Relaxed structures: amorphous SiO2/HfO2 with an oxide layer of 50% Lu and 50% Th

Each slab has the added oxide between SiO2 below and HfO2 above. Learned potentials melted, quenched and relaxed it. DFT then relaxed only its middle, for up to 12 steps.

A slab (Hf24Lu4O110Si24Th4), relaxed in r2SCAN:
166
Lattice="10.5 0 0 0 10.5 0 0 0 29" pbc="T T F"
O 6.931 1.698 5.052
O 6.355 4.455 5.281
O 7.755 9.486 5.276
O 8.863 3.273 5.401
O 6.727 7.056 5.551
O 9.401 7.14 5.638
Si 7.271 3.165 5.696
Si 6.895 0.259 5.853
O 0.881 2.665 5.888
Si 8.002 7.991 5.937
O 5.298 10.439 5.855
O 4.234 6.1 5.966
Si 5.842 5.8 6.096
O 1.516 6.285 6.104
O 3.029 1.208 6.473
Si 10.006 3.238 6.538
O 3.01 3.944 6.496
Si 10.464 6.344 6.645
Si 2.876 5.554 6.689
Si 2.219 2.569 6.807
O 10.113 4.796 6.984
Si 4.367 0.51 7.059
O 7.133 3.147 7.308
O 7.339 0.576 7.412
O 8.03 8.326 7.522
O 6.109 5.636 7.684
O 9.803 2.257 7.856
O 5.075 1.674 7.961
O 4.183 9.731 8.021
O 10.271 7.116 8.069
Si 6.678 1.872 8.179
O 2.779 5.827 8.289
O 1.797 2.549 8.387
Si 8.895 7.682 8.727
Si 0.344 2.484 9.064
Si 6.589 5.577 9.403
O 7.905 6.627 9.36
Si 3.652 6.018 9.593
O 4.157 7.588 9.634
Si 4.082 9.241 9.563
O 6.87 1.751 9.737
O 4.924 4.963 9.668
O 9.453 8.819 9.741
O 10.309 3.807 9.889
O 7.52 4.258 9.912
O 0.423 1.34 10.191
O 2.784 9.742 10.458
O 5.274 9.758 10.516
Si 8.848 3.886 10.746
O 2.818 5.578 10.902
O 6.294 6.2 11.062
Si 9.063 9.115 11.268
O 8.755 2.313 11.358
O 7.55 9.556 11.366
Lu 6.518 0.926 11.564
Si 10.111 1.43 11.581
Lu 6.022 8.159 11.803
O 9.341 4.81 11.95
O 9.812 10.412 11.967
Si 3.01 9.805 12.08
Th 4.937 4.705 12.179
O 9.403 7.894 12.23
Th 1.051 4.893 12.36
O 3.777 8.343 12.442
O 3.941 0.601 12.589
O 5.993 2.79 12.569
O 0.498 2.222 12.695
O 3.231 3.193 12.685
O 1.688 9.778 12.939
O 3.003 5.845 13.436
Si 3.606 1.892 13.594
O 5.285 6.694 13.657
Si 3.743 7.267 13.694
O 6.083 9.2 13.652
O 0.608 6.456 13.755
O 7.39 1.338 13.908
Th 0.073 8.616 13.995
Si 0.851 2.269 14.332
Si 6.396 2.635 14.321
O 6.284 4.349 14.382
O 2.309 1.574 14.534
O 0.951 3.866 14.597
O 4.805 2.142 14.694
O 8.541 9.551 14.665
Si 7.015 8.978 14.9
O 10.227 1.404 15.095
O 3.196 7.885 15.07
O 7.15 7.468 15.532
Hf 5.788 5.821 15.632
Lu 1.745 5.926 15.612
Hf 8.388 0.886 15.704
O 7.236 2.604 15.855
O 3.891 5.32 15.958
O 0.4 7.821 15.974
O 6.625 9.846 16.261
Lu 3.718 3.456 17.315
O 6.03 4.736 17.304
O 1.662 4.575 17.378
Th 3.653 8.5 17.355
O 9.077 9.727 17.408
O 5.598 7.258 17.523
O 1.828 9.743 17.541
O 8.979 1.82 17.578
O 1.946 2.047 17.645
O 9.06 4.376 17.646
O 1.999 7.072 17.648
O 5.476 2.183 17.759
O 8.987 7.177 17.782
Hf 7.403 8.406 17.77
Hf 7.308 3.238 17.909
Hf 0.227 8.432 17.911
Hf 0.245 3.248 18.032
O 3.986 10.086 18.837
O 3.834 4.721 19.013
O 7.085 9.995 19.023
Hf 2.027 0.654 19.085
Hf 8.993 0.498 19.164
Hf 5.456 0.886 19.235
Hf 2.056 5.783 19.19
Hf 9.015 5.761 19.211
Hf 5.54 5.899 19.16
O 0.206 9.947 19.406
O 0.299 4.628 19.512
O 7.236 4.691 19.457
O 0.205 1.948 19.603
O 7.334 1.988 19.621
O 0.301 7.179 19.603
O 3.78 7.21 19.584
O 7.206 7.269 19.586
O 3.687 1.921 19.706
O 2.003 0.819 21.289
O 5.506 0.82 21.289
O 9.001 0.813 21.286
O 1.997 6.068 21.287
O 5.504 6.07 21.284
O 9.006 6.063 21.285
O 2.004 3.344 21.478
O 5.503 3.346 21.475
O 9.003 3.339 21.481
O 2.003 8.594 21.479
O 5.503 8.596 21.476
O 9.005 8.591 21.478
Hf 0.253 2.225 21.77
Hf 3.753 2.229 21.77
Hf 7.252 2.226 21.771
Hf 0.253 7.474 21.771
Hf 3.751 7.48 21.768
Hf 7.252 7.477 21.766
Hf 2.003 4.812 22.869
Hf 5.503 4.813 22.866
Hf 9.003 4.811 22.869
Hf 2.003 10.061 22.871
Hf 5.504 10.062 22.869
Hf 9.003 10.06 22.869
O 0.251 0.851 23.241
O 3.753 0.854 23.241
O 7.253 0.853 23.245
O 0.25 6.102 23.246
O 3.751 6.104 23.237
O 7.252 6.104 23.237
O 0.254 3.66 23.296
O 3.754 3.663 23.296
O 7.25 3.663 23.296
O 0.254 8.91 23.297
O 3.754 8.912 23.297
O 7.252 8.911 23.293

A slab (Hf24Lu4O110Si24Th4), relaxed in r2SCAN:
166
Lattice="10.5 0 0 0 10.5 0 0 0 30" pbc="T T F"
O 0.493 5.216 5.436
O 2.573 7.153 5.624
O 10.473 7.84 5.879
O 10.097 2.412 6.039
Si 1.056 6.641 6.061
O 5.292 7.533 6.143
O 3.752 9.564 6.176
O 7.954 8.522 6.289
Si 0.107 3.94 6.428
O 7.368 5.939 6.503
Si 3.743 7.962 6.476
O 5.491 1.182 6.642
Si 6.806 7.455 6.759
Si 9.496 8.738 6.831
O 10.063 10.273 6.766
O 2.925 1.389 6.915
Si 4.159 0.345 7.068
Si 9.605 1.288 7.148
O 1.523 3.655 7.132
O 8.011 1.134 7.176
O 6.892 3.44 7.296
O 9.396 4.462 7.365
Si 7.82 4.749 7.529
Si 6.64 1.864 7.573
O 1.114 6.364 7.653
Si 2.595 2.684 7.805
O 3.295 7.754 8.04
O 3.906 3.559 8.124
O 6.683 7.696 8.371
O 9.544 8.254 8.392
O 10.08 1.79 8.642
O 5.128 5.672 8.592
O 4.412 10.347 8.604
Si 2.109 6.927 8.785
O 7.615 5.301 9.047
O 6.284 1.548 9.139
O 2.072 2.208 9.242
Si 4.027 4.717 9.245
Si 6.416 6.373 9.255
O 2.714 5.621 9.518
Si 5.251 0.506 9.803
O 1.287 7.903 9.756
Si 0.569 2.238 9.863
Si 10.167 8.078 9.876
O 0.188 3.614 10.592
O 9.503 6.827 10.567
O 4.335 4.036 10.68
O 9.87 9.428 10.726
O 5.974 9.85 10.661
O 4.331 1.375 10.778
O 6.176 6.662 10.792
O 0.584 1.199 11.151
Lu 9.207 4.982 11.329
Si 4.667 2.743 11.619
Si 10.108 0.078 11.803
O 6.222 2.859 12.021
Si 5.752 9.611 12.245
O 8.706 0.613 12.399
Si 6.436 6.756 12.391
O 6.843 8.393 12.614
O 7.674 5.79 12.742
O 4.247 9.231 12.662
O 3.63 2.493 12.859
O 0.19 5.45 12.908
O 2.018 7.463 12.892
O 6.032 0.434 13.135
O 9.106 3.329 13.158
O 5.089 6.601 13.216
O 0.287 9.962 13.17
Th 1.313 3.328 13.265
Hf 7.459 2.11 13.414
Si 0.701 6.888 13.6
O 9.695 7.525 13.786
Lu 3.867 0.59 14.043
O 2.719 4.764 14.02
Hf 3.674 7.748 14.087
Th 8.473 9.354 14.273
O 1.621 1.273 14.409
Si 1.114 10.233 14.604
O 6.815 3.5 14.745
O 2.524 9.46 14.715
Th 8.796 5.026 14.783
O 7.701 0.818 15.053
O 0.571 4.061 15.241
O 1.169 6.817 15.189
O 5.268 9.044 15.217
O 6.931 5.911 15.63
O 0.025 9.742 15.702
Hf 2.221 5.222 15.829
O 3.972 6.534 15.777
O 4.319 1.288 15.959
Hf 5.594 4.428 16.121
O 8.158 8.489 16.239
Lu 6.138 0.34 16.507
O 3.636 3.866 16.509
Lu 5.928 7.516 16.592
O 9.72 6.172 16.876
O 9.014 3.692 16.966
O 6.162 2.989 17.347
Hf 9.987 8.28 17.279
Hf 3.619 2.17 17.702
Si 9.972 4.804 17.703
O 1.112 4.679 17.946
O 5.669 5.59 17.91
O 6.145 9.147 17.908
O 7.542 0.95 18.095
O 1.301 7.975 18.104
O 1.845 1.458 18.226
O 4.824 0.914 18.621
Hf 7.767 2.973 18.57
O 9.806 10.087 18.684
O 8.957 7.688 18.894
O 3.724 3.616 19.239
O 9.233 4.67 19.17
Si 8.44 0.262 19.256
O 3.95 8.686 19.511
Hf 5.445 9.847 19.513
Hf 0.671 1.046 19.737
O 9.135 1.71 19.736
Hf 2.046 4.594 19.787
Hf 5.269 5.057 19.774
Hf 2.199 7.992 19.812
O 3.448 6.083 19.959
O 6.606 3.451 20.101
O 7.405 10.019 20.298
O 1.277 2.868 20.507
O 1.002 6.339 20.479
O 6.695 6.328 20.523
Th 9.019 6.499 20.527
O 1.441 9.835 20.474
O 5.178 1.137 22.14
O 10.429 1.134 22.136
O 5.178 4.641 22.142
O 10.43 4.635 22.132
O 5.178 8.137 22.142
O 10.427 8.135 22.133
O 2.458 1.134 22.339
O 7.708 1.133 22.326
O 2.459 4.632 22.336
O 7.708 4.633 22.327
O 2.458 8.135 22.337
O 7.705 8.131 22.334
Hf 1.345 2.883 22.621
Hf 6.593 2.883 22.617
Hf 1.346 6.383 22.617
Hf 6.591 6.381 22.625
Hf 1.345 9.883 22.62
Hf 6.593 9.883 22.619
Hf 3.932 1.133 23.727
Hf 9.179 1.131 23.718
Hf 3.931 4.633 23.728
Hf 9.181 4.631 23.717
Hf 3.931 8.134 23.729
Hf 9.182 8.13 23.718
O 5.228 2.887 24.094
O 8.035 2.881 24.141
O 10.476 2.886 24.092
O 2.785 6.384 24.148
O 5.228 6.384 24.104
O 8.036 6.379 24.146
O 10.477 6.381 24.089
O 5.23 9.886 24.098
O 8.037 9.884 24.141
O 10.477 9.88 24.092
O 2.786 2.884 24.153
O 2.787 9.884 24.152

A slab (Hf24Lu4O110Si24Th4), relaxed in r2SCAN:
166
Lattice="10.5 0 0 0 10.5 0 0 0 29" pbc="T T F"
O 1.396 0.926 5.098
O 4.021 1.155 5.14
O 2.792 8.955 5.145
O 6.609 2.054 5.294
O 0.823 3.657 5.404
O 9.337 1.757 5.545
Si 2.76 0.124 5.558
O 4.261 6.503 5.595
O 4.731 3.863 5.668
Si 0.438 2.083 5.788
Si 5.057 2.26 5.826
O 1.676 6.366 5.993
Si 2.963 7.455 5.976
O 9.622 5.495 6.205
Si 7.914 2.068 6.299
Si 0.707 5.04 6.342
Si 5.08 5.308 6.393
O 6.716 5.609 6.406
O 8.079 3.522 7.003
Si 8.201 5.135 6.975
O 2.84 0.066 7.178
O 0.707 1.94 7.37
O 5.08 1.998 7.439
O 7.493 1.018 7.489
O 3.342 8.028 7.453
O 5.368 9.921 7.752
O 1.086 4.467 7.854
O 4.499 5.243 7.923
Si 3.788 9.513 7.946
Si 6.01 0.874 8.168
O 8.447 5.785 8.432
Si 0.792 3.009 8.573
O 9.846 3.251 9.245
Si 4.783 5.16 9.506
O 3.484 9.493 9.561
O 5.84 1.093 9.736
O 1.893 2.699 9.704
O 6.14 5.999 9.845
Si 7.766 6.209 9.841
O 5.047 3.601 10.01
O 7.649 2.799 10.23
O 8.181 7.705 10.238
O 3.432 5.609 10.28
Si 6.15 2.47 10.54
Si 8.964 3.651 10.5
O 8.495 5.153 10.833
O 1.874 7.73 10.757
Si 2.558 9.255 10.898
O 1.836 0.214 11.129
Si 2.255 6.228 11.255
O 9.746 9.736 11.312
O 0.933 5.231 11.413
Th 3.224 2.276 11.521
Si 8.715 8.544 11.531
O 9.755 3.17 11.84
O 5.734 2.175 12.021
O 7.387 9.176 12.264
O 3.3 9.043 12.351
Lu 10.484 0.813 12.477
Si 0.411 4.137 12.524
O 9.374 7.456 12.588
O 2.866 6.077 12.741
O 1.494 2.973 12.814
O 3.693 0.979 13.16
O 8.426 1.054 13.204
O 4.399 3.881 13.442
Si 7.719 10.13 13.536
Si 2.946 10.101 13.55
O 7.644 4.514 13.878
O 10.313 4.722 13.943
Si 3.607 5.19 13.897
O 1.382 10.486 13.866
Si 9.683 7.847 14.142
Th 6.431 2.562 14.272
O 6.419 0.045 14.37
O 8.89 9.286 14.401
O 0.709 7.8 14.6
Si 8.841 5.078 14.75
O 4.446 6.367 14.658
O 3.404 9.595 15.024
O 2.55 4.717 15.082
O 8.882 6.719 15.105
O 10.418 1.56 15.574
O 4.918 1.812 15.809
O 6.609 8.039 15.833
Lu 0.619 3.644 16.068
O 5.905 4.278 16.149
Th 2.244 7.085 16.142
Lu 5.272 10.009 16.104
Lu 1.754 0.346 16.155
O 7.699 2.119 16.188
O 9.015 4.378 16.189
Hf 5.559 6.393 16.294
O 2.268 2.362 16.454
Hf 3.915 3.419 16.475
Hf 9.098 0.777 16.787
O 9.703 9.278 16.93
O 4.363 8.043 17.007
O 0.906 5.576 17.077
Hf 8.122 8.082 17.113
O 3.916 5.506 17.22
O 7.29 10.161 17.238
O 1.794 8.924 17.322
O 7.218 6.107 17.626
O 3.778 0.121 17.824
Th 7.404 3.521 17.948
O 0.435 0.583 18.03
O 0.071 3.453 18.308
O 4.023 3.266 18.439
O 8.644 1.63 18.635
O 9.859 7.274 18.595
Hf 3.638 8.659 18.84
Hf 0.317 9.048 18.777
O 2.431 6.991 18.859
O 7.329 8.376 18.925
O 6.102 1.789 19.02
Hf 0.24 5.432 18.99
Hf 3.737 5.373 19.244
Hf 7.23 0.066 19.268
Hf 4.076 1.373 19.337
O 4.981 7.144 19.434
Hf 0.318 1.886 19.514
Hf 6.873 6.551 19.572
O 8.807 4.855 19.697
O 2.177 1.902 19.759
O 5.729 4.753 19.755
O 5.28 9.922 19.812
O 9.173 9.899 19.835
O 1.944 4.662 19.864
O 2.016 9.535 19.852
O 0.253 0.643 21.442
O 3.762 0.643 21.444
O 7.252 0.644 21.445
O 0.257 5.894 21.442
O 3.76 5.892 21.443
O 7.255 5.894 21.443
O 0.257 3.363 21.631
O 3.759 3.362 21.633
O 7.261 3.364 21.635
O 0.253 8.615 21.645
O 3.756 8.614 21.642
O 7.251 8.613 21.643
Hf 2.008 4.477 21.92
Hf 5.509 4.48 21.92
Hf 9.008 4.478 21.921
Hf 2.004 9.725 21.926
Hf 5.504 9.73 21.931
Hf 9.001 9.727 21.928
Hf 0.255 1.891 23.025
Hf 3.757 1.891 23.026
Hf 7.257 1.892 23.029
Hf 0.253 7.137 23.031
Hf 3.755 7.138 23.031
Hf 7.251 7.138 23.032
O 2.005 0.592 23.398
O 5.505 0.595 23.407
O 9.002 0.592 23.401
O 2.006 3.033 23.444
O 5.507 3.038 23.446
O 2.004 5.838 23.398
O 5.506 5.84 23.401
O 9.005 5.84 23.399
O 9.009 3.036 23.451
O 2.004 8.281 23.454
O 5.502 8.285 23.46
O 9.001 8.282 23.456

A slab (Hf24Lu4O110Si24Th4), relaxed in r2SCAN:
166
Lattice="10.5 0 0 0 10.5 0 0 0 29" pbc="T T F"
O 1.267 0.123 5.059
O 2.345 2.781 5.231
O 0.49 7.967 5.163
O 6.557 0.323 5.253
O 9.202 10.196 5.3
O 3.813 0.568 5.371
O 9.549 5.747 5.552
Si 0.176 9.542 5.631
Si 2.338 1.19 5.688
O 1.743 5.409 5.716
O 5.148 8.707 5.66
O 7.135 4.186 5.877
O 4.388 4.452 5.944
Si 0.481 6.482 5.949
Si 5.132 10.328 5.916
O 7.004 6.656 5.973
Si 2.765 4.144 6.086
Si 7.849 10.387 6.184
Si 8.097 5.47 6.253
Si 6.256 7.944 6.591
Si 5.749 4.013 6.767
O 7.51 8.94 6.855
O 0.181 9.492 7.245
O 1.971 1.234 7.272
O 5.652 2.505 7.321
O 7.8 0.941 7.446
O 5.297 0.058 7.542
O 0.517 6.892 7.523
O 2.685 3.723 7.656
O 8.501 5.274 7.828
O 5.387 7.601 7.922
Si 6.307 1.23 8.093
O 5.978 4.854 8.158
Si 0.326 8.301 8.313
Si 2.272 2.344 8.402
O 9.332 8.173 8.882
Si 7.356 5.193 8.964
O 0.899 2.682 9.263
Si 5.463 7.26 9.532
O 7.02 6.65 9.59
O 1.278 8.646 9.56
O 6.163 1.313 9.675
O 3.029 1.744 9.73
O 7.867 4.328 10.234
O 4.308 6.475 10.243
Si 1.559 1.892 10.526
O 5.906 8.536 10.56
O 0.791 0.517 10.727
Th 8.441 8.515 10.732
Si 1.167 9.449 10.987
O 7.869 0.18 11.196
Si 6.478 0.972 11.244
O 10.193 4.147 11.385
Si 8.731 4.798 11.532
O 8.797 6.417 11.747
O 2.552 9.351 11.698
O 1.773 2.706 11.909
O 10.376 9.001 11.907
O 6.16 2.341 12.036
O 5.475 10.416 12.105
Si 5.823 8.78 12.213
Si 0.922 3.998 12.421
Lu 3.949 6.078 12.361
O 6.115 6.429 12.483
O 1.728 5.366 12.651
O 7.307 8.61 12.948
O 8.157 4.459 13.02
O 4.532 8.256 12.988
O 4.588 4.224 13.124
Lu 3.364 10.318 13.302
Si 5.303 2.838 13.366
O 9.209 1.425 13.497
Hf 7.631 6.459 13.627
O 4.166 1.722 13.838
O 0.396 3.68 13.94
Th 9.646 10.058 14.126
O 2.896 7.085 14.249
O 1.415 0.256 14.307
O 9.544 7.369 14.403
O 6.403 2.626 14.598
Lu 8.608 3.072 14.631
Th 0.857 6.007 14.901
Si 4.176 7.949 14.927
O 4.49 9.586 15.005
O 5.657 7.113 15.08
O 7.259 5.207 15.401
Th 1.648 2.223 15.451
O 7.864 0.277 15.579
Lu 5.6 0.857 15.613
O 2.153 4.45 15.932
O 9.997 1.694 16.091
O 9.762 4.675 16.059
Si 5.925 5.838 16.125
O 3.609 1.434 16.503
O 4.659 4.974 16.498
O 3.579 7.83 16.476
Hf 8.531 0.982 17.373
Hf 8.507 4.978 17.47
O 10.273 9.483 17.487
O 6.692 6.244 17.552
O 6.324 0.989 17.679
O 7.834 3.026 17.707
Hf 3.096 4.705 17.767
O 1.667 6.417 17.818
O 1.829 2.857 17.907
O 9.293 6.917 17.883
O 7.9 9.502 18.072
Si 9.179 8.505 18.235
Hf 3.179 8.006 18.317
O 2.461 9.996 18.257
Hf 3.371 1.41 18.472
O 4.382 3.276 18.632
O 10.045 1.241 18.941
O 4.075 6.166 18.913
O 4.991 8.544 18.868
O 9.859 4.618 19.039
Hf 6.252 2.707 19.229
Hf 0.758 10.037 19.345
Hf 0.472 6.404 19.413
Hf 5.957 6.566 19.436
Hf 6.296 9.992 19.373
Hf 0.531 2.976 19.457
O 4.856 0.969 19.686
O 9.909 8.4 19.702
O 1.811 4.694 19.847
O 6.909 4.692 19.759
O 7.449 1.186 19.941
O 1.855 8.084 19.905
O 1.885 1.286 19.956
O 7.177 8.098 19.976
O 0.766 2.923 21.536
O 6.012 2.929 21.541
O 0.757 6.427 21.54
O 6.009 6.423 21.526
O 0.759 9.918 21.541
O 6.012 9.918 21.534
O 3.29 2.921 21.735
O 8.539 2.925 21.729
O 3.283 6.423 21.728
O 8.537 6.425 21.738
O 3.287 9.921 21.729
O 8.538 9.926 21.742
Hf 2.175 1.171 22.02
Hf 7.426 1.175 22.025
Hf 2.174 4.672 22.019
Hf 7.423 4.676 22.02
Hf 2.169 8.172 22.023
Hf 7.425 8.174 22.02
Hf 4.758 2.922 23.124
Hf 10.009 2.925 23.118
Hf 4.76 6.422 23.111
Hf 10.008 6.424 23.127
Hf 4.758 9.92 23.117
Hf 10.01 9.924 23.128
O 0.803 1.174 23.491
O 3.612 1.17 23.548
O 6.051 1.172 23.492
O 0.802 4.676 23.491
O 3.611 4.674 23.545
O 6.052 4.679 23.492
O 8.861 4.673 23.548
O 0.802 8.175 23.501
O 3.611 8.172 23.544
O 6.051 8.169 23.487
O 8.863 1.181 23.553
O 8.86 8.175 23.553

A slab (Hf24Lu4O110Si24Th4), relaxed in r2SCAN:
166
Lattice="10.5 0 0 0 10.5 0 0 0 30" pbc="T T F"
O 7.506 3.908 5.407
O 5.923 6.235 5.597
O 10.264 2.8 5.685
Si 8.931 3.667 6.194
O 4.933 3.802 6.24
Si 6.281 4.722 6.168
O 3.517 6.931 6.226
O 5.306 8.948 6.239
O 1.143 0.468 6.315
O 2.437 2.69 6.321
O 4.754 1.205 6.533
O 9.44 5.187 6.503
Si 5.055 7.336 6.463
Si 0.943 2.064 6.6
O 1.452 8.335 6.721
Si 3.985 2.627 6.87
O 1.377 5.684 7.046
Si 2.263 7.018 7.229
Si 4.836 10.209 7.197
Si 1.723 9.815 7.3
O 8.547 2.899 7.576
O 3.308 9.922 7.625
O 6.855 5.044 7.658
Si 10.419 5.594 7.725
O 5.298 7.05 8.05
O 0.447 2.175 8.17
O 3.798 2.827 8.474
O 10.167 6.987 8.501
O 5.816 10.239 8.503
Si 6.586 6.3 8.642
O 7.691 7.498 8.707
O 1.031 9.946 8.722
Si 9.658 3 8.755
O 2.628 7.058 8.81
O 10.247 4.505 8.907
O 6.253 2.141 9.453
Si 9.078 7.556 9.552
Si 4.707 2.605 9.764
Si 5.88 0.587 9.867
O 9.494 9.049 10.008
O 6.083 5.938 10.144
Si 0.53 9.564 10.167
O 9.535 2.387 10.282
O 4.336 1.098 10.399
Si 2.233 7.052 10.382
O 9.143 6.605 10.841
O 1.528 8.46 10.781
O 4.578 3.722 10.876
O 1.21 5.89 10.903
O 3.676 7.007 11.05
O 0.679 0.365 11.075
O 6.652 10.428 11.081
Si 5.216 6.682 11.337
Si 10.475 1.793 11.522
O 5.954 8.053 11.665
Si 10.35 6.095 11.836
O 1.309 2.563 12.02
O 7.069 4.067 12.078
Si 5.454 4.083 12.228
Si 6.033 9.522 12.316
O 9.641 4.781 12.546
O 5.098 5.62 12.557
Th 3.051 1.3 12.811
O 9.603 1.304 12.814
O 4.587 10.094 12.791
O 0.263 7.119 12.984
Si 8.063 4.93 13.084
O 4.903 3.043 13.331
O 7.735 6.454 13.394
O 6.899 9.582 13.647
O 1.314 0.282 14.123
Si 10.158 0.477 14.134
O 9.614 9.46 14.333
O 7.957 4.123 14.508
O 3.692 1.091 14.835
O 3.261 7.888 14.76
Lu 7.889 8.053 14.833
Th 0.973 7.934 14.902
Lu 5.254 10.087 15.175
O 9.846 1.412 15.427
O 4.415 5.47 15.5
O 1.359 5.714 15.53
Th 5.747 3.327 15.597
O 5.757 7.864 15.565
Si 4.334 7.114 15.706
O 6.452 1.263 15.759
O 9.47 6.84 15.799
Th 9.763 4.684 15.92
Lu 2.283 0.604 16.432
O 3.779 3.132 16.529
Hf 2.761 4.792 16.664
O 7.724 9.392 16.717
Lu 8.363 1.03 16.781
O 0.979 3.522 16.793
O 0.954 9.259 16.842
O 7.757 3.268 16.932
O 3.932 9.858 16.888
O 3.731 7.102 17.265
O 1.89 1.542 18.331
O 9.535 4.913 18.452
O 9.364 10.311 18.527
O 9.483 2.346 18.639
O 2.339 4.71 18.613
O 6.049 4.653 18.561
Hf 4.293 8.757 18.565
O 5.899 10.23 18.621
Hf 7.596 9.017 18.667
Hf 0.469 8.912 18.777
Hf 0.828 3.214 18.855
Hf 7.799 3.729 18.874
O 6.22 7.6 18.973
O 2.429 9.463 19.045
O 9.128 7.752 19.166
O 0.964 7.118 19.67
O 3.974 7.165 19.933
O 4.092 1.895 20.027
O 7.414 2.114 20.033
Hf 5.712 5.918 20.038
Hf 2.474 0.725 20.139
Hf 9.673 6.083 20.103
Hf 5.733 0.885 20.241
Hf 9.408 0.958 20.211
Hf 2.522 5.884 20.206
O 0.743 1.982 20.507
O 7.759 5.121 20.515
O 0.66 4.694 20.61
O 0.464 9.963 20.578
O 7.726 10.028 20.604
O 4.182 4.748 20.702
O 4.268 9.908 20.662
O 2.423 0.664 22.29
O 5.924 0.668 22.29
O 9.424 0.663 22.291
O 2.422 5.912 22.274
O 5.92 5.916 22.273
O 9.426 5.912 22.277
O 2.423 3.382 22.474
O 5.925 3.387 22.477
O 9.427 3.383 22.472
O 2.422 8.637 22.481
O 5.925 8.641 22.484
O 9.422 8.637 22.481
Hf 0.675 4.499 22.756
Hf 4.173 4.498 22.755
Hf 7.677 4.499 22.753
Hf 0.673 9.751 22.772
Hf 4.173 9.751 22.772
Hf 7.674 9.753 22.774
Hf 2.424 1.914 23.872
Hf 5.925 1.917 23.871
Hf 9.426 1.917 23.871
Hf 2.422 7.158 23.863
Hf 5.923 7.159 23.863
Hf 9.423 7.16 23.864
O 0.677 0.618 24.248
O 4.175 0.617 24.247
O 7.675 0.619 24.249
O 0.676 5.863 24.232
O 4.172 5.862 24.231
O 7.672 5.864 24.227
O 0.674 3.061 24.29
O 4.173 3.06 24.288
O 7.677 3.062 24.286
O 0.671 8.305 24.294
O 4.171 8.303 24.292
O 7.674 8.305 24.296
